Relaxed surfaces of Al13Cu3Mo6Zn2 (Pmmm)

Miller indices refer to the conventional cell with roughly a = 11.2 Å, b = 3.7 Å, c = 8.2 Å. A slab's termination, or an adsorbate's site, needn't be the most stable one. Unless it was free, the lattice is the bulk crystal's, which may come from another functional.

A (312) slab (65 Al, 15 Cu, 30 Mo and 10 Zn atoms), relaxed in r2SCAN:
120
Lattice="11.1201 0 0 -3.5107 13.9882 0 0 0 23.5587" pbc="T T F"
Zn 4.387 6.636 7.133
Al 0.047 9.014 7.109
Zn 6.94 11.332 7.152
Al 0.296 4.334 7.348
Al 1.527 6.601 7.315
Al 7.107 6.707 7.317
Al 8.31 9.003 7.274
Al 2.845 9.079 7.337
Al 4.063 11.361 7.332
Cu 2.04 1.905 7.449
Al 4.643 2.012 7.404
Mo 7.362 2.028 7.403
Al 10.152 1.988 7.42
Al 5.867 4.28 7.398
Cu 8.825 4.255 7.419
Mo 3.052 4.352 7.431
Mo -1.263 6.753 7.435
Mo 5.549 9.042 7.42
Mo 1.267 11.335 7.389
Al -1.448 11.424 7.361
Cu 2.777 13.579 7.413
Mo -2.981 13.706 7.415
Al -0.177 13.659 7.415
Al 5.402 13.719 7.379
Al 4.53 5.048 9.528
Al -1.018 5.063 9.549
Al 0.254 7.406 9.529
Mo 3.01 7.401 9.503
Al 5.764 7.429 9.514
Mo -1.277 9.689 9.472
Al 1.477 9.775 9.53
Al 7.064 9.757 9.546
Mo 5.564 12.044 9.519
Al 1.992 0.389 9.595
Mo 4.789 0.398 9.558
Al 7.573 0.411 9.576
Cu 10.35 0.395 9.567
Al 3.308 2.718 9.597
Cu 6.08 2.726 9.572
Al 8.806 2.713 9.556
Mo 0.495 2.751 9.578
Zn 1.77 5.051 9.573
Mo 7.311 5.12 9.567
Al 8.592 7.402 9.565
Zn 4.278 9.745 9.576
Al -2.769 12.081 9.564
Cu -0.019 12.061 9.55
Al 2.742 12.073 9.571
Mo 7.309 8.047 11.743
Al 0.757 1.062 11.807
Cu 3.533 1.092 11.809
Al 6.274 1.086 11.764
Mo 9.079 1.12 11.793
Zn -0.769 3.418 11.807
Al 2.007 3.386 11.784
Al 7.554 3.405 11.766
Mo 4.785 3.482 11.816
Al 8.851 5.749 11.804
Mo 0.487 5.764 11.779
Al 3.243 5.779 11.755
Al 6.047 5.764 11.779
Al -1.033 8.142 11.774
Zn 1.743 8.11 11.752
Al 4.54 8.123 11.793
Cu -2.558 10.436 11.75
Mo 3.015 10.408 11.766
Al 5.82 10.442 11.795
Al 0.218 10.466 11.752
Mo -1.268 12.758 11.779
Al 1.509 12.756 11.792
Cu 4.292 12.758 11.779
Al 7.075 12.76 11.767
Al 5.03 1.771 14.013
Zn 7.816 1.783 13.982
Al 10.618 1.754 14.029
Al 0.721 4.122 14.029
Al 3.502 4.126 13.993
Al 6.33 4.1 14.045
Mo 4.783 6.408 13.992
Zn -0.796 6.477 13.986
Al 1.992 6.465 14.009
Al 7.564 6.48 14.031
Mo 0.479 8.778 13.981
Al 3.288 8.815 14.003
Cu 6.014 8.802 13.987
Al 8.786 8.81 13.962
Al -1.017 11.139 13.964
Cu 1.744 11.134 13.992
Al 4.521 11.118 13.983
Mo 7.305 11.13 14.001
Al 0.233 13.436 13.995
Al 5.841 13.444 13.987
Cu -2.517 13.456 14.008
Mo 3.019 13.472 14.04
Mo 2.251 1.84 14.087
Mo 9.084 4.127 14.056
Mo 6.546 2.486 16.139
Mo 2.237 4.776 16.123
Mo 9.042 7.176 16.127
Cu 3.27 7.274 16.14
Al 1.942 9.54 16.139
Cu -1.066 9.623 16.109
Mo 0.445 11.81 16.143
Al -2.36 11.857 16.143
Cu 5.807 11.937 16.146
Al 2.422 0.105 16.198
Al 8.032 0.167 16.226
Mo 10.828 0.194 16.169
Al 9.249 2.449 16.222
Al 4.987 4.821 16.242
Al -0.553 4.927 16.244
Al 0.678 7.195 16.211
Al 6.227 7.248 16.161
Mo 4.732 9.5 16.156
Al 7.452 9.517 16.155
Al 3.182 11.798 16.18
Al 3.785 2.526 16.285
Zn 5.154 0.197 16.407
Zn 7.707 4.892 16.426
Al 0.927 2.515 16.45

A (100) slab (13 Al, 3 Cu, 6 Mo and 2 Zn atoms), relaxed in r2SCAN with the first 8 atoms held:
24
Lattice="3.7554 0 0 0 8.2003 0 0 0 23.9912" pbc="T T F"
Al 0 2.039 10.996
Zn 1.878 4.1 11.024
Al 0 6.161 10.996
Mo 1.878 0 11.096
Al 0 0 12.917
Al 1.878 2.083 12.917
Mo 0 4.1 12.917
Al 1.878 6.117 12.917
Mo 1.878 0 7.336
Al 0 1.974 7.299
Al 0 6.226 7.299
Cu 1.878 4.1 7.397
Al 1.878 2.006 9.136
Al 1.878 6.194 9.136
Cu 0 0 9.172
Mo 0 4.1 9.174
Mo 1.878 0 14.729
Al 0 2.044 14.846
Zn 1.878 4.1 14.797
Al 0 6.156 14.846
Cu 0 0 16.565
Mo 0 4.1 16.59
Al 1.878 2.084 16.711
Al 1.878 6.116 16.711

A (301) slab (39 Al, 9 Cu, 18 Mo and 6 Zn atoms), relaxed in r2SCAN with the first 30 atoms held:
72
Lattice="3.7554 0 0 0 27.0528 0 0 0 24.8122" pbc="T T F"
Cu 1.878 1.388 10.701
Cu 0 5.896 10.703
Zn 1.878 10.398 10.717
Al 0 14.914 10.701
Zn 1.878 19.43 10.686
Cu 0 23.933 10.7
Al 0 21.316 11.518
Al 1.878 25.787 11.513
Al 0 3.257 11.557
Al 1.878 7.724 11.574
Al 0 12.261 11.6
Al 1.878 16.809 11.568
Mo 0 0.602 12.42
Mo 1.878 5.116 12.407
Mo 0 9.631 12.394
Mo 1.878 14.157 12.357
Mo 0 18.643 12.407
Mo 1.878 23.129 12.457
Al 1.878 2.509 13.24
Al 1.878 20.477 13.246
Al 0 25.025 13.214
Al 0 6.975 13.257
Al 1.878 11.499 13.3
Al 0 15.97 13.296
Cu 0 4.337 14.111
Cu 1.878 8.845 14.113
Cu 0 13.353 14.114
Zn 1.878 17.855 14.128
Al 0 22.371 14.113
Zn 1.878 26.887 14.097
Zn 1.878 3.022 7.392
Al 0 7.569 7.427
Cu 1.878 21.297 7.601
Cu 0 25.746 7.552
Al 1.878 0.376 8.102
Al 0 23.073 8.072
Al 0 4.839 8.19
Al 1.878 9.415 8.166
Al 0 13.893 8.196
Al 1.878 18.584 8.172
Mo 0 2.167 8.984
Mo 1.878 6.675 8.955
Mo 0 11.126 9.014
Mo 0 20.27 9.026
Mo 1.878 24.757 9
Mo 1.878 15.656 9.074
Al 0 17.564 9.741
Al 1.878 12.96 9.764
Al 1.878 4.036 9.9
Al 0 8.505 9.906
Al 1.878 22.209 9.898
Al 0 26.623 9.913
Al 1.878 6.18 14.892
Al 0 10.639 14.898
Al 0 1.819 14.971
Al 1.878 15.145 15.003
Al 0 19.746 15.048
Al 1.878 24.328 15.038
Mo 1.878 21.653 15.733
Mo 1.878 3.598 15.832
Mo 0 8.061 15.813
Mo 1.878 12.49 15.814
Mo 0 17.057 15.792
Mo 0 26.163 15.79
Al 1.878 0.852 16.519
Al 0 5.339 16.605
Al 0 14.171 16.551
Al 1.878 18.776 16.593
Al 0 23.406 16.611
Al 1.878 9.788 16.721
Cu 0 11.465 17.239
Zn 1.878 7.137 17.387

A (011) slab (39 Al, 9 Cu, 18 Mo and 6 Zn atoms), relaxed in r2SCAN with the first 24 atoms held:
72
Lattice="9.0193 0 0 0 11.2537 0 0 0 23.9834" pbc="T T F"
Al 5.892 0 10.704
Zn 1.382 1.893 10.704
Cu 5.892 3.753 10.704
Cu 1.382 5.627 10.704
Cu 5.892 7.501 10.704
Zn 1.382 9.361 10.704
Al 3.216 0 11.544
Al 7.746 1.921 11.553
Al 3.269 3.784 11.568
Al 7.751 5.627 11.556
Al 3.269 7.469 11.568
Al 7.746 9.333 11.553
Mo 0.601 0 12.412
Mo 5.11 1.82 12.412
Mo 0.601 3.737 12.412
Mo 5.11 5.627 12.412
Mo 0.601 7.517 12.412
Mo 5.11 9.433 12.412
Al 7.005 0 13.279
Al 2.475 1.921 13.27
Al 6.951 3.784 13.255
Al 2.47 5.627 13.268
Al 6.951 7.469 13.255
Al 2.475 9.333 13.27
Al 7.522 0 7.372
Zn 3.002 1.913 7.377
Zn 3.002 9.341 7.377
Cu 7.61 3.779 7.555
Cu 3.134 5.627 7.581
Cu 7.61 7.474 7.555
Al 4.819 0 8.12
Al 0.35 1.888 8.142
Al 4.951 3.751 8.107
Al 0.421 5.627 8.056
Al 4.951 7.503 8.107
Al 0.35 9.365 8.142
Mo 2.155 0 9.003
Mo 6.673 1.805 9.005
Mo 2.173 3.724 9.007
Mo 6.689 5.627 9.02
Mo 2.173 7.53 9.007
Mo 6.673 9.448 9.005
Al 8.566 0 9.882
Al 4.054 1.92 9.861
Al 8.562 3.796 9.873
Al 4.093 5.627 9.886
Al 8.562 7.457 9.873
Al 4.054 9.334 9.861
Al 4.296 0 14.108
Zn 8.819 1.884 14.084
Cu 4.288 3.75 14.059
Cu 8.79 5.627 14.054
Cu 4.288 7.503 14.059
Zn 8.819 9.37 14.084
Al 1.7 0 15.01
Al 6.225 1.884 14.997
Al 1.731 3.76 14.989
Al 6.215 5.627 14.966
Al 1.731 7.493 14.989
Al 6.225 9.37 14.997
Mo 8.081 0 15.776
Mo 3.569 1.827 15.775
Mo 8.054 3.734 15.779
Mo 3.534 5.627 15.785
Mo 8.054 7.52 15.779
Mo 3.569 9.427 15.775
Al 5.221 3.743 16.452
Al 0.71 5.627 16.451
Al 5.221 7.511 16.452
Al 5.34 0 16.609
Al 0.758 1.885 16.55
Al 0.758 9.368 16.55

A (010) slab (39 Al, 9 Cu, 18 Mo and 6 Zn atoms), relaxed in r2SCAN with the first 24 atoms held:
72
Lattice="8.2003 0 0 0 11.2537 0 0 0 23.9685" pbc="T T F"
Al 0 0 11.045
Mo 4.1 0 11.045
Al 2.039 1.921 11.045
Al 6.161 1.921 11.045
Mo 4.1 3.737 11.045
Cu 0 3.753 11.045
Al 2.044 5.627 11.045
Al 6.156 5.627 11.045
Cu 0 7.501 11.045
Mo 4.1 7.517 11.045
Al 2.039 9.333 11.045
Al 6.161 9.333 11.045
Al 2.083 0 12.923
Al 6.117 0 12.923
Mo 0 1.82 12.923
Zn 4.1 1.893 12.923
Al 2.025 3.784 12.923
Al 6.176 3.784 12.923
Mo 0 5.627 12.923
Cu 4.1 5.627 12.923
Al 2.025 7.469 12.923
Al 6.176 7.469 12.923
Mo 0 9.433 12.923
Zn 4.1 9.361 12.923
Al 0 0 7.314
Al 2.153 1.885 7.274
Al 6.047 1.885 7.274
Al 2.088 5.627 7.311
Al 6.113 5.627 7.311
Al 2.153 9.368 7.274
Al 6.047 9.368 7.274
Mo 4.1 0 7.372
Cu 0 3.778 7.422
Mo 4.1 3.768 7.359
Cu 0 7.476 7.422
Mo 4.1 7.485 7.359
Al 2.079 0 9.162
Al 6.121 0 9.162
Mo 0 1.808 9.158
Zn 4.1 1.891 9.187
Al 2.041 3.771 9.16
Al 6.16 3.771 9.16
Mo 0 5.627 9.182
Cu 4.1 5.627 9.199
Al 2.041 7.483 9.16
Al 6.16 7.483 9.16
Mo 0 9.446 9.158
Zn 4.1 9.363 9.187
Al 0 0 14.792
Mo 4.1 0 14.819
Al 2.039 1.898 14.804
Al 6.161 1.898 14.804
Mo 4.1 3.721 14.809
Cu 0 3.757 14.766
Al 2.032 5.627 14.806
Al 6.169 5.627 14.806
Cu 0 7.496 14.766
Mo 4.1 7.533 14.809
Al 2.039 9.356 14.804
Al 6.161 9.356 14.804
Cu 4.1 5.627 16.535
Mo 0 1.843 16.586
Al 1.935 3.746 16.645
Al 6.265 3.746 16.645
Mo 0 5.627 16.614
Al 1.935 7.507 16.645
Al 6.265 7.507 16.645
Mo 0 9.41 16.586
Al 1.968 0 16.709
Al 6.233 0 16.709
Zn 4.1 1.906 16.65
Zn 4.1 9.347 16.65

A (301) slab (78 Al, 18 Cu, 36 Mo and 12 Zn atoms), relaxed in r2SCAN:
144
Lattice="7.5108 0 0 0 27.0528 0 0 0 24.8453" pbc="T T F"
Al 7.481 22.387 7.307
Zn 1.877 26.949 7.29
Zn 1.885 18.075 7.526
Cu 0.031 4.663 7.62
Cu 1.856 9.282 7.775
Cu 0.005 13.779 7.813
Al 0.046 1.795 7.98
Al 3.706 1.756 8.013
Al 1.835 24.254 8.042
Al 1.857 6.449 8.123
Al 5.671 24.277 8.051
Al 5.657 6.371 8.162
Al 7.492 19.744 8.191
Al 3.762 19.788 8.201
Al 3.765 10.89 8.34
Al 7.509 11 8.301
Al 5.607 15.352 8.349
Al 1.908 15.369 8.35
Mo 1.848 21.556 8.93
Mo 3.758 26.042 8.907
Mo 0 26.081 8.916
Mo 1.894 3.58 9.007
Mo 5.608 3.554 8.985
Mo 5.659 21.535 8.962
Mo 3.789 8.138 9.086
Mo 7.473 8.18 9.09
Mo 1.93 12.672 9.117
Mo 5.593 12.652 9.146
Mo 3.762 17.084 9.106
Mo 7.502 17.078 9.069
Al 5.634 0.85 9.582
Al 1.876 0.883 9.747
Al 3.749 5.46 9.726
Al 3.755 23.355 9.67
Al 7.507 23.391 9.817
Al 0.006 5.521 9.877
Al 5.643 10.037 9.95
Al 5.636 18.919 9.893
Al 3.758 14.479 10.037
Al 1.871 18.987 9.986
Al 1.868 10.106 10.057
Al 0.002 14.534 10.118
Al 3.76 2.77 10.596
Al 7.504 2.783 10.578
Zn 1.878 25.284 10.587
Zn 5.634 25.284 10.588
Zn 5.628 7.34 10.748
Zn 1.881 7.372 10.72
Cu 0 20.772 10.703
Cu 3.747 20.801 10.678
Cu 0.004 11.89 10.819
Cu 1.874 16.352 10.84
Cu 5.639 16.361 10.847
Cu 3.756 11.859 10.878
Al 3.783 0.095 11.437
Al 7.485 0.113 11.439
Al 1.898 4.679 11.513
Al 5.612 4.665 11.511
Al 1.892 22.612 11.47
Al 5.615 22.605 11.478
Al 3.769 9.191 11.628
Al 7.497 9.203 11.628
Al 3.757 18.146 11.638
Al 7.502 18.15 11.621
Al 5.624 13.644 11.699
Al 1.89 13.657 11.677
Mo 5.628 1.999 12.247
Mo 1.884 2.013 12.262
Mo 3.757 24.526 12.261
Mo 7.51 24.543 12.287
Mo 0 6.509 12.428
Mo 3.755 6.5 12.417
Mo 1.873 20.04 12.444
Mo 5.629 20.021 12.402
Mo 1.872 11.01 12.599
Mo 5.639 10.996 12.583
Mo 0.002 15.535 12.584
Mo 3.754 15.518 12.558
Al 1.869 26.417 13.146
Al 0.013 3.817 13.217
Al 3.741 3.806 13.218
Al 0.002 21.915 13.207
Al 3.747 21.911 13.224
Al 5.646 26.404 13.169
Al 1.856 8.343 13.334
Al 5.653 8.329 13.332
Al 0.027 12.914 13.408
Al 3.73 12.896 13.407
Al 5.648 17.449 13.376
Al 1.86 17.456 13.367
Cu 0 1.15 13.967
Cu 3.76 1.119 14.027
Cu 1.884 23.7 13.998
Cu 5.629 23.709 14.005
Zn 5.636 5.637 14.125
Zn 1.872 5.669 14.097
Cu 3.756 19.289 14.142
Al 0.005 10.238 14.249
Cu 7.502 19.261 14.167
Al 3.749 10.226 14.268
Zn 1.879 14.778 14.257
Zn 5.633 14.778 14.258
Al 3.757 25.527 14.727
Al 5.624 2.903 14.789
Al 0.002 25.583 14.808
Al 1.887 2.972 14.895
Al 5.627 21.074 14.859
Al 3.761 7.487 14.969
Al 3.752 16.67 15.028
Al 1.881 21.142 14.952
Al 7.504 7.549 15.119
Al 5.632 12.125 15.098
Al -0.001 16.706 15.175
Al 1.878 12.158 15.263
Mo 5.685 0.337 15.728
Mo 1.838 0.356 15.699
Mo 0.006 22.977 15.739
Mo 3.718 4.828 15.755
Mo 0.034 4.871 15.759
Mo 5.649 9.428 15.838
Mo 3.747 22.983 15.776
Mo 1.853 9.455 15.86
Mo 0.003 14.019 15.939
Mo 3.755 13.98 15.93
Mo 1.903 18.527 15.884
Mo 5.603 18.505 15.915
Al 3.753 2.009 16.544
Al 0.009 2.118 16.505
Al 1.851 24.71 16.497
Al 5.663 24.692 16.495
Al 0.007 20.273 16.644
Al 1.902 6.638 16.684
Al 5.613 6.559 16.722
Al 3.736 20.317 16.654
Al 7.462 11.253 16.832
Al 1.916 15.784 16.794
Al 5.591 15.808 16.804
Al 3.801 11.214 16.865
Cu 3.76 26.283 17.032
Cu 5.611 3.726 17.07
Cu 3.787 8.346 17.225
Zn 5.64 21.986 17.319
Al 3.726 17.675 17.538
Zn 5.633 13.112 17.555
